Relaxed structures from a DFT study of an adlayer of NH on Cu(111)

They can include metastable forms and reference structures, such as a clean host or a free molecule. Learned potentials proposed many of the starting structures, and made any amorphous part.

A slab (Cu64H11N11), relaxed in rev-vdW-DF2 with the first 32 atoms held:
86
Lattice="10.2041 0 0 -5.102 8.837 0 0 0 22.5" pbc="T T F"
Cu 1.276 0.736 6
Cu 3.826 0.736 6
Cu 6.378 0.736 6
Cu 8.929 0.736 6
Cu 0 2.946 6
Cu 2.551 2.946 6
Cu 5.102 2.946 6
Cu 7.653 2.946 6
Cu -1.276 5.155 6
Cu 1.275 5.155 6
Cu 3.826 5.155 6
Cu 6.378 5.155 6
Cu -2.551 7.364 6
Cu 0 7.364 6
Cu 2.551 7.364 6
Cu 5.102 7.364 6
Cu 0 0 8.083
Cu 2.551 0 8.083
Cu 5.102 0 8.083
Cu 7.653 0 8.083
Cu -1.276 2.209 8.083
Cu 1.275 2.209 8.083
Cu 3.826 2.209 8.083
Cu 6.378 2.209 8.083
Cu -2.551 4.418 8.083
Cu 0 4.418 8.083
Cu 2.551 4.418 8.083
Cu 5.102 4.418 8.083
Cu -3.827 6.628 8.083
Cu -1.276 6.628 8.083
Cu 1.276 6.628 8.083
Cu 3.826 6.628 8.083
Cu 2.55 1.445 10.122
Cu -0.023 1.482 10.145
Cu 5.118 1.49 10.149
Cu -1.299 3.699 10.113
Cu 3.846 3.711 10.133
Cu -1.315 8.08 10.11
Cu 7.636 1.498 10.179
Cu 1.3 3.69 10.164
Cu 6.392 3.737 10.161
Cu 0.004 5.834 10.15
Cu -2.547 5.914 10.213
Cu 2.523 5.911 10.227
Cu 5.089 5.907 10.248
Cu -3.882 8.09 10.197
Cu 1.265 8.097 10.151
Cu 3.79 8.096 10.15
Cu -0.099 7.207 12.06
Cu 4.037 0.697 12.206
Cu 8.885 0.81 12.238
Cu 2.727 2.805 12.175
Cu -0.123 3.033 12.162
Cu 5.171 2.96 12.239
Cu 6.438 0.827 12.301
Cu 1.246 0.936 12.263
Cu 7.729 3.063 12.3
Cu 3.776 5.198 12.32
Cu -2.638 7.433 12.289
Cu 1.211 5.206 12.394
Cu 6.46 5.307 12.421
Cu 4.876 7.316 12.401
N 1.337 3.426 13.226
N 2.615 0.216 13.326
N -0.001 0.102 13.358
N 3.864 3.625 13.416
N 6.394 3.685 13.437
N 0.244 8.492 13.452
N -1.197 3.701 13.613
N 7.73 0.374 13.668
N 3.583 6.543 13.659
N -2.728 6.254 13.768
Cu 1.896 7.468 13.869
Cu -1 5.629 14.026
H 1.318 3.326 14.248
H 2.55 0.12 14.347
N 0.848 5.931 14.258
H 10.096 0.133 14.38
H -1.149 3.046 14.414
H 3.839 3.562 14.442
H -0.214 8.652 14.357
H 7.682 1.004 14.481
H 6.423 3.681 14.46
H 3.968 6.196 14.555
H -3.317 6.541 14.563
H 1.38 5.257 14.823

A slab (Cu64H11N11), relaxed in rev-vdW-DF2 with the first 32 atoms held:
86
Lattice="10.2041 0 0 -5.102 8.837 0 0 0 22.5" pbc="T T F"
Cu 1.276 0.736 6
Cu 3.826 0.736 6
Cu 6.378 0.736 6
Cu 8.929 0.736 6
Cu 0 2.946 6
Cu 2.551 2.946 6
Cu 5.102 2.946 6
Cu 7.653 2.946 6
Cu -1.276 5.155 6
Cu 1.275 5.155 6
Cu 3.826 5.155 6
Cu 6.378 5.155 6
Cu -2.551 7.364 6
Cu 0 7.364 6
Cu 2.551 7.364 6
Cu 5.102 7.364 6
Cu 0 0 8.083
Cu 2.551 0 8.083
Cu 5.102 0 8.083
Cu 7.653 0 8.083
Cu -1.276 2.209 8.083
Cu 1.275 2.209 8.083
Cu 3.826 2.209 8.083
Cu 6.378 2.209 8.083
Cu -2.551 4.418 8.083
Cu 0 4.418 8.083
Cu 2.551 4.418 8.083
Cu 5.102 4.418 8.083
Cu -3.827 6.628 8.083
Cu -1.276 6.628 8.083
Cu 1.276 6.628 8.083
Cu 3.826 6.628 8.083
Cu 2.556 1.464 10.133
Cu 1.272 3.706 10.134
Cu 3.816 3.704 10.134
Cu 6.375 3.682 10.136
Cu 0.009 1.482 10.158
Cu 5.088 1.466 10.176
Cu 7.655 1.482 10.156
Cu -1.275 3.726 10.176
Cu -2.572 5.889 10.195
Cu 0 5.911 10.236
Cu 2.535 5.875 10.162
Cu 5.1 5.866 10.183
Cu -3.842 8.099 10.16
Cu -1.303 8.113 10.155
Cu 1.257 8.114 10.152
Cu 3.815 8.078 10.168
Cu 2.607 2.941 12.123
Cu 5.074 3.002 12.126
Cu 8.954 0.823 12.243
Cu -0.009 3.003 12.193
Cu 7.665 3.007 12.181
Cu 2.416 7.219 12.216
Cu 5.143 7.256 12.241
Cu -2.589 7.351 12.242
Cu -0.09 7.519 12.241
Cu 1.364 0.821 12.281
Cu 6.395 0.875 12.281
Cu 3.787 5.161 12.314
Cu -1.32 5.187 12.357
N 0.023 0.013 13.338
N 2.592 8.775 13.306
N 2.628 0.023 13.504
N 5.174 0.131 13.529
N -2.795 5.789 13.473
N 1.355 2.969 13.58
N 2.481 5.833 13.583
N 5.032 5.901 13.614
N -0.207 6.169 13.582
Cu 0.945 4.754 13.732
Cu 3.824 1.441 13.795
Cu 6.134 4.407 13.915
N 7.424 3.07 14.036
N 4.612 3.176 14.042
H 3.829 3.788 14.315
H 2.646 8.797 14.334
H 10.155 0.029 14.365
H 6.963 2.226 14.417
H 1.263 2.336 14.38
H -2.486 6.131 14.399
H -2.899 8.538 14.391
H 0.474 8.62 14.416
H 2.775 6.275 14.469
H 4.705 6.334 14.493
H -0.596 6.532 14.465

A slab (Cu64H11N11), relaxed in rev-vdW-DF2 with the first 32 atoms held:
86
Lattice="10.2041 0 0 -5.102 8.837 0 0 0 22.5" pbc="T T F"
Cu 1.276 0.736 6
Cu 3.826 0.736 6
Cu 6.378 0.736 6
Cu 8.929 0.736 6
Cu 0 2.946 6
Cu 2.551 2.946 6
Cu 5.102 2.946 6
Cu 7.653 2.946 6
Cu -1.276 5.155 6
Cu 1.275 5.155 6
Cu 3.826 5.155 6
Cu 6.378 5.155 6
Cu -2.551 7.364 6
Cu 0 7.364 6
Cu 2.551 7.364 6
Cu 5.102 7.364 6
Cu 0 0 8.083
Cu 2.551 0 8.083
Cu 5.102 0 8.083
Cu 7.653 0 8.083
Cu -1.276 2.209 8.083
Cu 1.275 2.209 8.083
Cu 3.826 2.209 8.083
Cu 6.378 2.209 8.083
Cu -2.551 4.418 8.083
Cu 0 4.418 8.083
Cu 2.551 4.418 8.083
Cu 5.102 4.418 8.083
Cu -3.827 6.628 8.083
Cu -1.276 6.628 8.083
Cu 1.276 6.628 8.083
Cu 3.826 6.628 8.083
Cu -1.265 3.701 10.137
Cu 1.285 3.697 10.143
Cu 3.81 3.699 10.142
Cu 6.352 3.703 10.14
Cu -2.562 5.898 10.119
Cu -3.859 8.103 10.15
Cu -1.26 8.101 10.148
Cu -0.013 1.468 10.157
Cu 2.55 1.494 10.182
Cu 5.108 1.47 10.165
Cu 7.647 1.464 10.166
Cu 0.044 5.896 10.183
Cu 2.547 5.858 10.157
Cu 5.047 5.904 10.181
Cu 1.283 8.075 10.233
Cu 3.798 8.072 10.238
Cu 0.097 3.087 12.186
Cu 4.98 3.087 12.199
Cu 7.638 3.186 12.203
Cu -1.298 5.215 12.165
Cu 6.365 5.219 12.167
Cu -2.57 7.331 12.153
Cu 3.807 0.842 12.274
Cu 6.383 0.806 12.346
Cu 8.938 0.813 12.325
Cu 1.301 0.851 12.259
Cu 2.552 3.196 12.297
Cu 0.009 7.266 12.334
Cu 2.512 6.788 12.382
Cu 5.048 7.261 12.356
N 2.575 8.506 13.186
N -1.266 2.509 13.336
N 6.34 2.517 13.341
N 0.055 0.007 13.404
N -2.557 8.816 13.385
N -0.04 8.832 13.407
N 1.25 3.29 13.685
N 3.84 3.368 13.701
N -0.702 6.102 13.735
N 5.707 6.058 13.743
Cu 0.763 5.037 14.013
Cu 4.137 5.163 14.07
N 2.425 5.963 14.142
H 2.576 8.591 14.217
H 5.04 0.032 14.435
H 0.043 0.07 14.431
H 2.522 0.085 14.406
H 1.284 2.543 14.387
H 3.792 2.617 14.401
H -1.254 2.661 14.354
H 6.32 2.676 14.357
H 6.309 6.545 14.416
H -1.264 6.632 14.408
H 2.368 6.696 14.868

A slab (Cu64H11N11), relaxed in rev-vdW-DF2 with the first 32 atoms held:
86
Lattice="10.2041 0 0 -5.102 8.837 0 0 0 22.5" pbc="T T F"
Cu 1.276 0.736 6
Cu 3.826 0.736 6
Cu 6.378 0.736 6
Cu 8.929 0.736 6
Cu 0 2.946 6
Cu 2.551 2.946 6
Cu 5.102 2.946 6
Cu 7.653 2.946 6
Cu -1.276 5.155 6
Cu 1.275 5.155 6
Cu 3.826 5.155 6
Cu 6.378 5.155 6
Cu -2.551 7.364 6
Cu 0 7.364 6
Cu 2.551 7.364 6
Cu 5.102 7.364 6
Cu 0 0 8.083
Cu 2.551 0 8.083
Cu 5.102 0 8.083
Cu 7.653 0 8.083
Cu -1.276 2.209 8.083
Cu 1.275 2.209 8.083
Cu 3.826 2.209 8.083
Cu 6.378 2.209 8.083
Cu -2.551 4.418 8.083
Cu 0 4.418 8.083
Cu 2.551 4.418 8.083
Cu 5.102 4.418 8.083
Cu -3.827 6.628 8.083
Cu -1.276 6.628 8.083
Cu 1.276 6.628 8.083
Cu 3.826 6.628 8.083
Cu -3.856 8.107 10.148
Cu -0.024 1.482 10.163
Cu 2.552 1.462 10.166
Cu 5.08 1.48 10.165
Cu 7.627 1.486 10.159
Cu -1.285 3.685 10.197
Cu 1.27 3.665 10.156
Cu 3.831 3.703 10.153
Cu 6.384 3.695 10.164
Cu -2.54 5.909 10.154
Cu -0.004 5.881 10.163
Cu 2.556 5.881 10.175
Cu 5.099 5.914 10.178
Cu -1.269 8.121 10.161
Cu 1.277 8.087 10.151
Cu 3.8 8.099 10.182
Cu 6.362 0.699 12.212
Cu 1.224 0.839 12.248
Cu 8.844 0.763 12.241
Cu 5.201 2.938 12.246
Cu 2.585 2.961 12.21
Cu 1.288 5.084 12.243
Cu 6.425 5.218 12.231
Cu -0.068 7.282 12.249
Cu -2.587 7.406 12.199
Cu 0.006 2.923 12.333
Cu 3.835 5.125 12.327
Cu -1.265 5.189 12.333
Cu 2.516 7.37 12.321
Cu 5.121 7.401 12.337
Cu 3.825 0.743 12.427
Cu 7.611 2.958 12.354
N -0.055 0.17 13.443
N 3.879 2.345 13.446
N 5.262 4.382 13.433
N 1.161 6.52 13.437
N 0.076 8.723 13.447
N -2.696 8.828 13.44
N 7.526 1.424 13.469
N 1.374 3.606 13.467
N -1.276 3.693 13.491
N -2.548 6.036 13.454
N 3.823 6.63 13.48
H -0.061 0.267 14.466
H 7.565 1.316 14.491
H 3.8 2.481 14.461
H -1.245 3.679 14.517
H 1.449 3.667 14.491
H 5.313 4.355 14.459
H -2.629 6.063 14.478
H 1.084 6.488 14.461
H 3.791 6.657 14.507
H -2.784 8.689 14.455
H 0.218 8.739 14.465

A slab (Cu64H11N11), relaxed in rev-vdW-DF2 with the first 32 atoms held:
86
Lattice="10.2041 0 0 -5.102 8.837 0 0 0 22.5" pbc="T T F"
Cu 1.276 0.736 6
Cu 3.826 0.736 6
Cu 6.378 0.736 6
Cu 8.929 0.736 6
Cu 0 2.946 6
Cu 2.551 2.946 6
Cu 5.102 2.946 6
Cu 7.653 2.946 6
Cu -1.276 5.155 6
Cu 1.275 5.155 6
Cu 3.826 5.155 6
Cu 6.378 5.155 6
Cu -2.551 7.364 6
Cu 0 7.364 6
Cu 2.551 7.364 6
Cu 5.102 7.364 6
Cu 0 0 8.083
Cu 2.551 0 8.083
Cu 5.102 0 8.083
Cu 7.653 0 8.083
Cu -1.276 2.209 8.083
Cu 1.275 2.209 8.083
Cu 3.826 2.209 8.083
Cu 6.378 2.209 8.083
Cu -2.551 4.418 8.083
Cu 0 4.418 8.083
Cu 2.551 4.418 8.083
Cu 5.102 4.418 8.083
Cu -3.827 6.628 8.083
Cu -1.276 6.628 8.083
Cu 1.276 6.628 8.083
Cu 3.826 6.628 8.083
Cu 1.283 3.686 10.119
Cu 3.804 3.729 10.13
Cu 6.339 3.659 10.131
Cu 2.553 5.935 10.101
Cu -1.267 8.063 10.144
Cu 0.001 1.478 10.177
Cu 2.563 1.507 10.2
Cu 5.07 1.5 10.208
Cu 7.629 1.478 10.167
Cu -1.249 3.689 10.162
Cu -2.552 5.81 10.18
Cu 5.091 5.897 10.168
Cu -3.837 8.11 10.153
Cu 1.244 8.137 10.177
Cu 3.834 8.104 10.172
Cu 0.041 5.886 10.264
Cu 2.261 4.769 12.149
Cu -2.606 7.168 12.125
Cu 3.801 0.707 12.202
Cu 0.096 2.972 12.211
Cu 7.654 3.042 12.171
Cu 2.513 7.197 12.168
Cu 8.848 0.805 12.282
Cu 1.316 0.864 12.334
Cu 6.091 4.92 12.261
Cu 5.064 7.145 12.317
Cu 0.04 7.342 12.343
Cu -1.135 5.185 12.418
Cu 4.141 3.142 12.457
N 5.901 3.105 13.214
Cu 6.489 1.275 13.269
N -2.558 8.653 13.318
N 5.06 8.793 13.303
N -1.219 3.586 13.42
N 2.532 8.658 13.383
N 5.062 0.101 13.458
N 1.474 2.601 13.578
N 2.532 3.419 13.585
N 5.678 6.023 13.792
N -0.379 6.217 13.853
H 5.965 3.47 14.178
H -3.725 6.461 14.267
H 2.827 8.416 14.342
H 5.04 8.728 14.33
H -2.578 8.797 14.335
H -1.126 3.67 14.439
H -1.128 6.633 14.427
H -0.345 8.742 14.422
H 1.072 2.503 14.528
H 2.695 3.858 14.528
Cu 1.158 5.845 14.727
Cu 4.192 5.761 14.768
N 2.659 5.435 15.634
H 2.641 5.5 16.657

A slab (Cu64H11N11), relaxed in rev-vdW-DF2 with the first 32 atoms held:
86
Lattice="10.2041 0 0 -5.102 8.837 0 0 0 22.5" pbc="T T F"
Cu 1.276 0.736 6
Cu 3.826 0.736 6
Cu 6.378 0.736 6
Cu 8.929 0.736 6
Cu 0 2.946 6
Cu 2.551 2.946 6
Cu 5.102 2.946 6
Cu 7.653 2.946 6
Cu -1.276 5.155 6
Cu 1.275 5.155 6
Cu 3.826 5.155 6
Cu 6.378 5.155 6
Cu -2.551 7.364 6
Cu 0 7.364 6
Cu 2.551 7.364 6
Cu 5.102 7.364 6
Cu 0 0 8.083
Cu 2.551 0 8.083
Cu 5.102 0 8.083
Cu 7.653 0 8.083
Cu -1.276 2.209 8.083
Cu 1.275 2.209 8.083
Cu 3.826 2.209 8.083
Cu 6.378 2.209 8.083
Cu -2.551 4.418 8.083
Cu 0 4.418 8.083
Cu 2.551 4.418 8.083
Cu 5.102 4.418 8.083
Cu -3.827 6.628 8.083
Cu -1.276 6.628 8.083
Cu 1.276 6.628 8.083
Cu 3.826 6.628 8.083
Cu 7.642 1.491 10.143
Cu 1.224 3.683 10.104
Cu 2.52 5.891 10.117
Cu 5.079 5.91 10.118
Cu 3.809 8.095 10.142
Cu 0.008 1.492 10.168
Cu 2.547 1.495 10.174
Cu 5.112 1.504 10.18
Cu -1.289 3.7 10.238
Cu 3.821 3.677 10.204
Cu 6.374 3.677 10.178
Cu -2.546 5.906 10.169
Cu -0.03 5.888 10.154
Cu -3.816 8.128 10.187
Cu -1.264 8.109 10.182
Cu 1.254 8.067 10.161
Cu 8.923 0.718 12.126
Cu 6.269 5.233 12.12
Cu 6.382 0.69 12.195
Cu 3.869 0.82 12.205
Cu 0.134 4.502 12.215
Cu 3.782 5.131 12.224
Cu 5.12 7.431 12.233
Cu 1.311 0.833 12.312
Cu 7.631 2.858 12.299
Cu 2.419 3.019 12.252
Cu -0.028 7.234 12.349
Cu 2.534 7.302 12.269
Cu -2.505 7.369 12.273
Cu 5.109 3.039 12.466
N 1.976 4.807 12.803
N 3.924 6.607 13.4
N -3.81 8.134 13.407
N 6.682 4.028 13.536
N 1.268 8.066 13.463
N 8.308 1.618 13.672
N 1.567 2.11 13.713
Cu -2.032 5.174 13.748
N -1.33 6.889 13.685
H 1.982 4.892 13.835
Cu -0.238 2.319 13.986
N 4.315 1.135 14.104
N -0.45 4.196 14.094
H 7.653 1.262 14.373
N 4.495 2.4 14.386
H 3.924 6.691 14.424
H 1.396 7.788 14.445
H -3.838 8.066 14.432
H 2.184 1.808 14.474
H 6.405 3.8 14.494
H -1.364 7.506 14.506
H 4.949 0.483 14.605
H 0.211 4.68 14.724
H 5.17 2.512 15.17

A slab (Cu64H12N12), relaxed in rev-vdW-DF2 with the first 32 atoms held:
88
Lattice="10.2041 0 0 -5.102 8.837 0 0 0 22.5" pbc="T T F"
Cu 1.276 0.736 6
Cu 3.826 0.736 6
Cu 6.378 0.736 6
Cu 8.929 0.736 6
Cu 0 2.946 6
Cu 2.551 2.946 6
Cu 5.102 2.946 6
Cu 7.653 2.946 6
Cu -1.276 5.155 6
Cu 1.275 5.155 6
Cu 3.826 5.155 6
Cu 6.378 5.155 6
Cu -2.551 7.364 6
Cu 0 7.364 6
Cu 2.551 7.364 6
Cu 5.102 7.364 6
Cu 0 0 8.083
Cu 2.551 0 8.083
Cu 5.102 0 8.083
Cu 7.653 0 8.083
Cu -1.276 2.209 8.083
Cu 1.275 2.209 8.083
Cu 3.826 2.209 8.083
Cu 6.378 2.209 8.083
Cu -2.551 4.418 8.083
Cu 0 4.418 8.083
Cu 2.551 4.418 8.083
Cu 5.102 4.418 8.083
Cu -3.827 6.628 8.083
Cu -1.276 6.628 8.083
Cu 1.276 6.628 8.083
Cu 3.826 6.628 8.083
Cu -1.257 3.69 10.125
Cu 6.344 3.686 10.127
Cu 2.544 5.903 10.123
Cu 1.237 8.14 10.144
Cu 3.851 8.142 10.14
Cu 0.007 1.446 10.188
Cu 2.544 1.448 10.156
Cu 5.08 1.443 10.19
Cu 7.646 1.457 10.217
Cu 1.299 3.679 10.156
Cu 3.792 3.674 10.156
Cu -2.56 5.92 10.165
Cu 0.014 5.923 10.155
Cu 5.072 5.922 10.155
Cu -3.794 8.119 10.209
Cu -1.321 8.118 10.214
Cu 2.551 7.375 12.071
Cu 0.128 2.983 12.184
Cu 4.959 2.969 12.185
Cu 7.648 3.137 12.171
Cu -1.224 5.158 12.201
Cu 6.296 5.152 12.2
Cu -0.058 7.497 12.235
Cu 5.148 7.511 12.228
Cu 2.543 2.771 12.278
Cu 1.353 5.196 12.293
Cu 3.726 5.177 12.292
Cu 6.35 0.771 12.497
Cu 8.944 0.778 12.5
Cu -2.558 7.603 12.594
N -1.231 2.542 13.328
N 6.324 2.533 13.326
N -2.567 5.79 13.325
N 5.042 5.943 13.343
N 0.029 5.93 13.356
N 2.545 8.575 13.513
N 1.224 2.638 13.693
N 3.861 2.638 13.695
N 0.054 8.717 13.718
N 5.04 8.727 13.716
N 2.544 5.222 13.797
H 2.551 6.175 14.202
Cu 1.4 0.9 14.291
Cu 3.7 0.9 14.292
H 6.259 2.575 14.349
H 1.359 3.47 14.293
H 3.726 3.47 14.293
H -2.553 5.608 14.34
H -1.178 2.589 14.352
H -0.011 5.926 14.382
H 5.109 5.926 14.368
H 0.495 8.146 14.456
H 4.594 8.158 14.451
N -2.553 8.322 14.471
H 2.54 8.749 14.524
H -2.55 7.636 15.236

A slab (Cu64H12N12), relaxed in rev-vdW-DF2 with the first 32 atoms held:
88
Lattice="10.2041 0 0 -5.102 8.837 0 0 0 22.5" pbc="T T F"
Cu 1.276 0.736 6
Cu 3.826 0.736 6
Cu 6.378 0.736 6
Cu 8.929 0.736 6
Cu 0 2.946 6
Cu 2.551 2.946 6
Cu 5.102 2.946 6
Cu 7.653 2.946 6
Cu -1.276 5.155 6
Cu 1.275 5.155 6
Cu 3.826 5.155 6
Cu 6.378 5.155 6
Cu -2.551 7.364 6
Cu 0 7.364 6
Cu 2.551 7.364 6
Cu 5.102 7.364 6
Cu 0 0 8.083
Cu 2.551 0 8.083
Cu 5.102 0 8.083
Cu 7.653 0 8.083
Cu -1.276 2.209 8.083
Cu 1.275 2.209 8.083
Cu 3.826 2.209 8.083
Cu 6.378 2.209 8.083
Cu -2.551 4.418 8.083
Cu 0 4.418 8.083
Cu 2.551 4.418 8.083
Cu 5.102 4.418 8.083
Cu -3.827 6.628 8.083
Cu -1.276 6.628 8.083
Cu 1.276 6.628 8.083
Cu 3.826 6.628 8.083
Cu -1.302 3.689 10.128
Cu 1.27 3.702 10.103
Cu 3.843 3.692 10.129
Cu 6.372 3.68 10.128
Cu -2.555 5.919 10.137
Cu 5.094 5.921 10.137
Cu -0.011 1.446 10.187
Cu 2.55 1.448 10.19
Cu 5.098 1.454 10.199
Cu 7.645 1.453 10.198
Cu -0.011 5.928 10.162
Cu 2.549 5.926 10.161
Cu -3.831 8.127 10.174
Cu -1.261 8.134 10.196
Cu 1.271 8.129 10.181
Cu 3.801 8.131 10.196
Cu -0.011 3.058 12.137
Cu 2.557 3.063 12.14
Cu 5.196 2.99 12.229
Cu 7.547 2.981 12.222
Cu 1.267 5.147 12.235
Cu 6.371 5.154 12.219
Cu -2.543 7.356 12.227
Cu 5.087 7.358 12.233
Cu -1.288 5.106 12.26
Cu 3.829 5.116 12.26
Cu 2.51 7.449 12.291
Cu 0.031 7.454 12.298
Cu 1.269 0.785 12.446
Cu 3.913 0.721 12.545
Cu 8.837 0.72 12.544
N -1.288 2.486 13.344
N 3.829 2.485 13.349
N 1.274 2.556 13.365
N -2.555 5.843 13.418
N 5.099 5.844 13.423
N -0.01 5.868 13.396
N 2.545 5.867 13.395
N -2.586 8.69 13.543
N 5.126 8.691 13.55
N 6.378 2.798 13.788
N -0.068 8.604 13.84
N 2.597 8.608 13.823
Cu 6.363 1.012 14.178
H -1.293 2.575 14.366
H 3.812 2.57 14.371
H 1.267 2.66 14.388
H 6.382 3.626 14.397
H 0.045 5.865 14.423
H 2.514 5.878 14.422
H -2.552 5.979 14.436
H 5.121 5.97 14.442
H -0.529 8.098 14.611
H 3.054 8.106 14.598
H -2.686 8.55 14.558
H 5.207 8.552 14.567

A slab (Cu64H12N12), relaxed in rev-vdW-DF2 with the first 32 atoms held:
88
Lattice="10.2041 0 0 -5.102 8.837 0 0 0 22.5" pbc="T T F"
Cu 1.276 0.736 6
Cu 3.826 0.736 6
Cu 6.378 0.736 6
Cu 8.929 0.736 6
Cu 0 2.946 6
Cu 2.551 2.946 6
Cu 5.102 2.946 6
Cu 7.653 2.946 6
Cu -1.276 5.155 6
Cu 1.275 5.155 6
Cu 3.826 5.155 6
Cu 6.378 5.155 6
Cu -2.551 7.364 6
Cu 0 7.364 6
Cu 2.551 7.364 6
Cu 5.102 7.364 6
Cu 0 0 8.083
Cu 2.551 0 8.083
Cu 5.102 0 8.083
Cu 7.653 0 8.083
Cu -1.276 2.209 8.083
Cu 1.275 2.209 8.083
Cu 3.826 2.209 8.083
Cu 6.378 2.209 8.083
Cu -2.551 4.418 8.083
Cu 0 4.418 8.083
Cu 2.551 4.418 8.083
Cu 5.102 4.418 8.083
Cu -3.827 6.628 8.083
Cu -1.276 6.628 8.083
Cu 1.276 6.628 8.083
Cu 3.826 6.628 8.083
Cu 2.543 1.428 10.145
Cu -1.312 3.681 10.149
Cu 1.234 3.719 10.112
Cu 3.851 3.711 10.115
Cu 6.403 3.681 10.145
Cu -2.558 5.913 10.15
Cu -0.006 1.447 10.164
Cu 5.094 1.443 10.161
Cu 7.645 1.471 10.208
Cu 0.006 5.923 10.172
Cu 2.549 5.944 10.231
Cu 5.083 5.915 10.17
Cu -3.846 8.106 10.188
Cu -1.272 8.109 10.189
Cu 1.283 8.136 10.16
Cu 3.806 8.138 10.159
Cu 2.529 3.039 12.026
Cu -0.148 2.956 12.167
Cu 5.245 2.952 12.159
Cu -1.221 5.164 12.241
Cu 6.314 5.162 12.239
Cu 4.995 7.445 12.238
Cu 0.086 7.47 12.247
Cu 1.345 5.153 12.346
Cu -2.556 7.308 12.273
Cu 2.541 7.65 12.267
Cu 1.22 0.698 12.408
Cu 3.86 0.716 12.415
Cu 7.649 2.952 12.373
Cu 3.74 5.12 12.354
N 1.245 2.447 13.222
N 3.837 2.477 13.211
N -2.555 5.729 13.42
N 0.059 5.932 13.397
N 5.027 5.913 13.392
N -2.56 8.705 13.535
N -1.204 2.641 13.725
N 6.294 2.65 13.724
N -0.105 8.686 13.723
N 5.187 8.657 13.716
N 2.538 5.042 13.827
N 2.539 8.241 14.148
Cu 8.804 0.844 14.155
Cu 6.494 0.855 14.16
H 1.295 2.581 14.238
H 3.774 2.631 14.224
H 2.549 5.978 14.261
H -1.155 3.394 14.423
H 6.231 3.405 14.42
H -2.544 5.939 14.425
H 0.085 5.956 14.423
H 5.027 5.958 14.418
H -4.565 8.13 14.477
H -0.559 8.158 14.483
H 2.529 0.022 14.551
H 2.538 7.598 14.951

A slab (Cu64H12N12), relaxed in rev-vdW-DF2 with the first 32 atoms held:
88
Lattice="10.2041 0 0 -5.102 8.837 0 0 0 22.5" pbc="T T F"
Cu 1.276 0.736 6
Cu 3.826 0.736 6
Cu 6.378 0.736 6
Cu 8.929 0.736 6
Cu 0 2.946 6
Cu 2.551 2.946 6
Cu 5.102 2.946 6
Cu 7.653 2.946 6
Cu -1.276 5.155 6
Cu 1.275 5.155 6
Cu 3.826 5.155 6
Cu 6.378 5.155 6
Cu -2.551 7.364 6
Cu 0 7.364 6
Cu 2.551 7.364 6
Cu 5.102 7.364 6
Cu 0 0 8.083
Cu 2.551 0 8.083
Cu 5.102 0 8.083
Cu 7.653 0 8.083
Cu -1.276 2.209 8.083
Cu 1.275 2.209 8.083
Cu 3.826 2.209 8.083
Cu 6.378 2.209 8.083
Cu -2.551 4.418 8.083
Cu 0 4.418 8.083
Cu 2.551 4.418 8.083
Cu 5.102 4.418 8.083
Cu -3.827 6.628 8.083
Cu -1.276 6.628 8.083
Cu 1.276 6.628 8.083
Cu 3.826 6.628 8.083
Cu -1.257 3.71 10.12
Cu 6.338 3.715 10.117
Cu 2.543 5.895 10.141
Cu 1.236 8.12 10.149
Cu 3.846 8.123 10.148
Cu -0.003 1.45 10.178
Cu 7.644 1.435 10.168
Cu 2.542 1.454 10.159
Cu 5.088 1.453 10.18
Cu 1.298 3.681 10.151
Cu 3.79 3.681 10.154
Cu -2.556 5.935 10.23
Cu -0.003 5.902 10.201
Cu 5.089 5.91 10.202
Cu -3.817 8.126 10.165
Cu -1.3 8.127 10.163
Cu 7.631 3.065 12.061
Cu 2.546 7.354 12.097
Cu 0.119 3.007 12.168
Cu 4.969 3.003 12.175
Cu -0.08 7.451 12.225
Cu 5.156 7.48 12.229
Cu 2.543 2.823 12.276
Cu 1.337 5.205 12.331
Cu 3.754 5.197 12.334
Cu 6.422 5.186 12.344
Cu -2.565 7.615 12.288
Cu 6.341 0.712 12.441
Cu -1.35 5.158 12.357
Cu 8.932 0.732 12.452
N -1.261 2.494 13.244
N 6.34 2.462 13.25
N -0.02 5.923 13.379
N 5.1 5.946 13.378
N 2.537 8.574 13.537
N 1.211 2.623 13.67
N 3.871 2.619 13.673
N 0.077 8.671 13.698
N 4.992 8.697 13.707
N -2.574 5.077 13.804
N 2.546 5.238 13.809
Cu 1.395 0.846 14.147
Cu 3.687 0.838 14.14
H 2.551 6.181 14.24
N -2.567 8.229 14.176
H 6.371 2.628 14.263
H -1.309 2.685 14.251
H 1.327 3.416 14.321
H 3.75 3.411 14.324
H -2.567 6 14.264
H -0.023 5.955 14.404
H 5.127 5.956 14.404
H 7.627 0.039 14.517
H 0.519 8.136 14.459
H 4.548 8.157 14.463
H -2.566 7.609 14.997
